Relaxed structures: Zn0.75Mg0.25S0.625Te0.375/Hg0.5Zn0.4375Mg0.0625S on MgS(110)

Each layer is strained to the substrate's lattice, and an alloy is one quasirandom cell.

Bulk Zn0.75Mg0.25S0.625Te0.375, strained in its (110) plane (4 Mg, 10 S, 6 Te and 12 Zn atoms), relaxed in r2SCAN+rVV10:
32
Lattice="7.9861 0 0 0 11.294 0 0 0 8.1733" pbc="T T T"
Zn 0.127 0.153 1.048
Zn 3.864 0.201 1.047
S 5.941 4.111 1.038
Zn 7.968 5.311 1.049
Zn 4.01 5.542 1.047
Te 5.954 9.98 1.016
S 2.052 4.168 1.085
S 2.028 10.086 1.089
Zn 5.973 2.685 2.891
S 3.917 7.035 2.917
Zn 2.134 8.589 2.873
S 0.04 1.497 3.007
S 3.959 1.483 3.004
Zn 2.026 2.819 3.015
Te 0.027 7.054 2.964
Zn 5.799 8.396 3.037
S 2.115 4.034 5.026
Zn 7.961 0.293 5.09
Zn 4.001 0.362 5.1
Te 5.892 4.015 5.115
Mg 0.175 5.392 5.052
Mg 3.822 5.784 5.055
Te 5.939 9.945 5.114
Te 2.024 10.006 5.069
S 3.984 1.441 7.224
S 7.97 1.439 7.215
Mg 2.001 2.851 7.166
Te 0.04 6.953 7.225
Zn 5.851 8.346 7.181
S 4.009 6.914 7.265
Zn 5.964 2.668 7.351
Mg 2.226 8.561 7.397

A superlattice of the two layers (16 Hg, 10 Mg, 52 S, 12 Te and 38 Zn atoms), relaxed in r2SCAN:
128
Lattice="7.9861 0 0 0 11.294 0 0 0 32.3326" pbc="T T T"
Zn 7.966 5.491 0.926
Zn 3.863 0.164 1.041
Te 5.967 9.975 0.985
Zn 0.134 0.122 1.124
S 2.005 4.284 1.117
S 5.953 4.263 1.061
Zn 3.974 5.603 1.058
S 2.024 10.055 1.057
S 3.956 1.541 2.939
Zn 5.976 2.755 2.852
Te 0.031 7.112 2.926
S 3.912 7.076 2.937
Zn 2.141 8.622 2.864
S 0.035 1.55 2.995
Zn 2.016 2.878 2.998
Zn 5.794 8.431 3.027
S 2.116 4.07 5.029
Mg 0.189 5.441 5.012
Te 2.028 10.073 5.038
Zn 7.958 0.345 5.065
Zn 4.006 0.427 5.054
Te 5.9 4.069 5.09
Mg 3.819 5.819 5.057
Te 5.936 10.001 5.091
S 3.992 1.479 7.203
S 7.967 1.488 7.182
Mg 2.007 2.878 7.166
Te 0.035 7.008 7.192
S 4 6.984 7.232
Zn 5.849 8.409 7.165
Zn 5.963 2.722 7.319
Mg 2.214 8.624 7.359
Zn 0.114 0.192 9.166
Zn 3.868 0.238 9.204
S 2.051 4.226 9.224
S 5.936 4.172 9.178
Zn 7.966 5.37 9.195
Zn 4.006 5.599 9.167
Te 5.953 10.006 9.203
S 2.022 10.129 9.234
Zn 5.966 2.769 11.05
S 3.919 7.072 11.046
Zn 2.127 8.616 11.009
S 0.034 1.577 11.095
S 3.959 1.551 11.151
Zn 2.025 2.889 11.16
Te 0.038 7.054 11.159
Zn 5.814 8.406 11.227
Zn 7.957 0.343 13.112
Zn 4.014 0.396 13.225
S 2.118 4.071 13.198
Mg 3.82 5.834 13.175
Te 2.022 10.07 13.18
Te 5.887 4.069 13.304
Mg 0.183 5.44 13.311
Te 5.95 10.008 13.275
S 7.954 1.466 15.204
Mg 2.053 2.757 15.274
S 4.044 7.104 15.266
S 4.034 1.331 15.44
Te 0.006 7.185 15.357
Zn 5.828 8.574 15.449
Zn 5.958 2.656 15.502
Mg 2.249 8.667 15.528
S 2.003 4.111 17.271
Hg 7.945 11.243 17.26
Zn 4.042 0.006 17.41
Hg 4.023 5.648 17.404
S 5.835 9.801 17.418
S 5.952 3.93 17.459
S 2.153 9.943 17.545
Hg 7.895 5.566 17.551
Hg 2.049 2.626 19.326
S 4.151 1.226 19.415
Zn 5.96 2.693 19.424
S 0.004 7.321 19.415
Zn 2.033 8.521 19.415
Zn 5.964 8.519 19.389
S 7.856 1.337 19.468
S 4.003 7.174 19.466
S 5.848 4.196 21.207
S 2.004 9.974 21.24
S 2.136 4.311 21.277
Zn 4.018 5.669 21.282
S 5.993 9.875 21.299
Zn 4.029 11.176 21.337
Zn 7.956 11.188 21.295
Hg 7.957 5.622 21.359
S 0.008 1.198 23.225
Hg 2.075 2.704 23.243
S 4.099 6.943 23.232
Hg 5.953 2.741 23.307
Hg 2.075 8.5 23.326
Mg 5.96 8.488 23.311
S 4.01 1.052 23.374
S 7.93 7.118 23.403
S 1.999 4.154 25.339
S 5.845 9.736 25.403
Zn 4.026 11.18 25.42
Hg 7.947 11.2 25.436
S 5.968 4.027 25.501
Hg 7.937 5.642 25.477
Hg 4.007 5.714 25.488
S 2.131 9.839 25.516
Hg 2.054 2.605 27.348
S 4.143 1.187 27.373
Zn 5.945 2.685 27.397
S 7.985 7.347 27.368
Zn 2.034 8.528 27.44
Zn 5.956 8.538 27.391
S 7.847 1.34 27.565
S 3.998 7.192 27.562
S 5.819 4.19 29.184
Hg 7.92 5.614 29.241
S 2.108 4.321 29.266
S 5.994 9.87 29.31
S 1.991 9.967 29.281
Zn 4.021 11.186 29.349
Zn 3.991 5.653 29.355
Zn 7.957 11.211 29.425
Mg 5.969 8.294 31.176
S 3.95 1.209 31.281
Hg 5.968 2.766 31.312
Hg 2.007 2.854 31.312
S 0.03 1.236 31.371
S 4.029 6.84 31.375
S 7.948 6.924 31.422
Hg 2.017 8.457 31.362
